Relaxed point defects in SrMg2N2 (P-3m1)

Each is one defect in a periodic cell, named by the atoms that it adds and removes. Nearby atoms may have rearranged, and its site needn't be the most stable one. Unless it was free, the lattice is the bulk crystal's, which may come from another functional.

O in place of one N atom (Mg24N23OSr12, charge +1), relaxed in r2SCAN:
60
Lattice="7.2234 0 -6.345 -3.6117 6.2557 -6.345 3.6117 6.2557 6.345" pbc="T T T"
Mg 3.599 4.169 -8.691
Mg 1.768 7.288 -8.713
Mg 5.442 7.273 -8.711
O 3.611 8.341 -8.241
N 1.816 5.241 -8.129
N 5.392 5.23 -8.125
Sr 5.409 3.127 -6.369
Sr -0.008 6.25 -6.338
Sr 3.607 6.214 -6.291
Sr 7.224 6.251 -6.336
Sr 5.455 9.399 -6.292
N -0.013 4.171 -4.558
N 3.607 4.188 -4.572
N 1.803 7.303 -4.576
N 5.413 7.296 -4.575
N 3.615 10.425 -4.574
N 7.209 10.415 -4.572
N 5.426 1.056 -4.538
N 7.23 4.157 -4.536
N -1.823 7.299 -4.537
Mg 3.61 2.106 -4.005
Mg 7.223 2.086 -4.05
Mg -1.824 5.201 -4.005
Mg 1.79 5.209 -3.99
Mg 5.42 5.206 -4.001
Mg -0.011 8.34 -4
Mg 3.61 8.341 -3.987
Mg 7.233 8.331 -3.988
Mg 5.421 11.476 -4.002
Mg 1.818 1.051 -2.352
Mg -0.013 4.177 -2.35
Mg 7.233 4.207 -2.366
Mg 9.028 7.284 -2.352
Mg 3.616 4.184 -2.345
Mg 1.799 7.299 -2.349
Mg 5.422 7.292 -2.348
Mg 0.007 10.415 -2.346
Mg 3.614 10.433 -2.347
N -0.001 2.084 -1.776
N 3.637 2.1 -1.778
N 1.8 5.215 -1.784
N 5.436 5.191 -1.784
N 9.028 5.184 -1.779
N -0.029 8.336 -1.782
N 3.612 8.342 -1.787
N 7.224 8.337 -1.783
N 1.807 11.473 -1.786
Sr 1.804 3.138 -0.023
Sr 3.611 6.266 0.003
Sr 7.221 6.258 0.01
Sr 1.817 9.383 0.002
Sr 5.406 9.379 0.004
Sr 5.386 3.158 0.054
N 3.627 4.163 1.772
N 1.809 7.288 1.785
N 5.424 7.31 1.786
Mg 1.824 5.205 2.339
Mg 5.419 5.228 2.354
Mg 3.61 8.34 2.356
Sr 3.622 6.248 6.322

O in place of one N atom (Mg24N23OSr12, charge -1), relaxed in r2SCAN:
60
Lattice="7.2234 0 -6.345 -3.6117 6.2557 -6.345 3.6117 6.2557 6.345" pbc="T T T"
Mg 3.607 4.219 -8.705
Mg 1.992 7.426 -8.633
Mg 5.222 7.412 -8.617
N 5.388 5.283 -8.158
N 1.838 5.272 -8.128
O 3.617 8.343 -7.287
Sr 5.399 3.124 -6.416
Sr 0.048 6.275 -6.385
Sr 7.196 6.285 -6.39
Sr 3.633 6.193 -6.182
Sr 1.746 9.399 -6.175
Sr 5.467 9.421 -6.167
N 7.223 4.194 -4.839
N -1.791 7.287 -4.777
N 5.411 1.038 -4.748
N -0.001 4.172 -4.554
N 3.623 4.155 -4.537
N 1.783 7.293 -4.499
N 5.442 7.278 -4.496
N 7.232 10.441 -4.533
N 3.617 10.45 -4.494
Mg 7.234 2.117 -4.274
Mg 3.68 2.055 -4.008
Mg 5.524 5.147 -3.989
Mg 1.797 5.198 -3.96
Mg -1.807 5.292 -4.011
Mg -0.098 8.294 -3.977
Mg 3.616 8.336 -3.979
Mg 7.249 8.334 -3.957
Mg 5.419 11.569 -3.976
Mg 3.668 4.16 -2.362
Mg -0.047 10.399 -2.355
Mg 1.839 1.055 -2.35
Mg -0.03 4.196 -2.349
Mg 9.031 7.25 -2.348
Mg 1.783 7.313 -2.344
Mg 5.421 7.267 -2.341
Mg 3.635 10.439 -2.339
Mg 7.236 3.931 -2.216
N 0.004 2.083 -1.817
N 3.679 2.084 -1.809
N 1.819 5.218 -1.799
N 5.461 5.159 -1.777
N 8.983 5.156 -1.797
N -0.061 8.342 -1.776
N 3.611 8.344 -1.759
N 7.219 8.346 -1.793
N 1.803 11.459 -1.794
Sr 1.817 3.15 -0.078
Sr 3.582 6.249 0.027
Sr 7.206 6.212 -0.025
Sr 1.816 9.408 0.023
Sr 5.439 9.357 0.019
N 3.591 4.168 1.814
N 1.808 7.286 1.798
N 5.422 7.298 1.795
Mg 1.723 5.152 2.333
Mg 5.407 5.225 2.387
Mg 3.611 8.34 2.359
Sr 3.631 6.246 6.293
